Relaxed crystal structures

Mg2VCl6 (C2/m), relaxed in r2SCAN+U+rVV10:
{"group": "C2/m", "cell": {"a": 15.654, "b": 3.606, "c": 7.174, "beta": 102.46}, "sites": [["Mg", "4i", 0.3335, 0, 0.6668], ["V", "2a", 0, 0, 0], ["Cl", "4i", 0.1631, 0, 0.0911], ["Cl", "4i", 0.17, 0, 0.5753], ["Cl", "4i", 0.4968, 0, 0.7573]]}

Sr2VBr6 (C2/m), relaxed in r2SCAN+U+rVV10:
{"group": "C2/m", "cell": {"a": 16.596, "b": 4.232, "c": 7.955, "beta": 90.72}, "sites": [["Sr", "4i", 0.309, 0, 0.7298], ["V", "2a", 0, 0, 0], ["Br", "4i", 0.1597, 0, -0.0071], ["Br", "4i", 0.1513, 0, 0.5218], ["Br", "4i", 0.4945, 0, 0.7822]]}

Ca2MgCl6 (C2/m), relaxed in r2SCAN+U+rVV10:
{"group": "C2/m", "cell": {"a": 16.032, "b": 3.919, "c": 7.417, "beta": 96.79}, "sites": [["Ca", "4i", 0.3357, 0, 0.6761], ["Mg", "2a", 0, 0, 0], ["Cl", "4i", 0.1564, 0, 0.0677], ["Cl", "4i", 0.1656, 0, 0.5763], ["Cl", "4i", 0.5047, 0, 0.7762]]}

Mg2VI6 (C2/m), relaxed in r2SCAN+U+rVV10:
{"group": "C2/m", "cell": {"a": 18.15, "b": 4.135, "c": 8.364, "beta": 104.23}, "sites": [["Mg", "4i", 0.3335, 0, 0.6676], ["V", "2a", 0, 0, 0], ["I", "4i", 0.1632, 0, 0.0854], ["I", "4i", 0.1677, 0, 0.5794], ["I", "4i", 0.4989, 0, 0.7609]]}

Ca2VCl6 (C2/m), relaxed in r2SCAN+U+rVV10:
{"group": "C2/m", "cell": {"a": 15.928, "b": 3.909, "c": 7.408, "beta": 97.04}, "sites": [["Ca", "4i", 0.3343, 0, 0.6817], ["V", "2a", 0, 0, 0], ["Cl", "4i", 0.1582, 0, 0.0623], ["Cl", "4i", 0.1638, 0, 0.5709], ["Cl", "4i", 0.505, 0, 0.7792]]}

Mg2VBr6 (C2/m), relaxed in r2SCAN+U+rVV10:
{"group": "C2/m", "cell": {"a": 16.676, "b": 3.806, "c": 7.66, "beta": 103.52}, "sites": [["Mg", "4i", 0.3337, 0, 0.667], ["V", "2a", 0, 0, 0], ["Br", "4i", 0.1634, 0, 0.088], ["Br", "4i", 0.1689, 0, 0.578], ["Br", "4i", 0.498, 0, 0.7573]]}

Sr2VCl6 (C2/m), relaxed in r2SCAN+U+rVV10:
{"group": "C2/m", "cell": {"a": 15.563, "b": 4.084, "c": 7.536, "beta": 88.87}, "sites": [["Sr", "4i", 0.3107, 0, 0.7285], ["V", "2a", 0, 0, 0], ["Cl", "4i", 0.1603, 0, -0.0034], ["Cl", "4i", 0.1535, 0, 0.5217], ["Cl", "4i", 0.4963, 0, 0.7877]]}
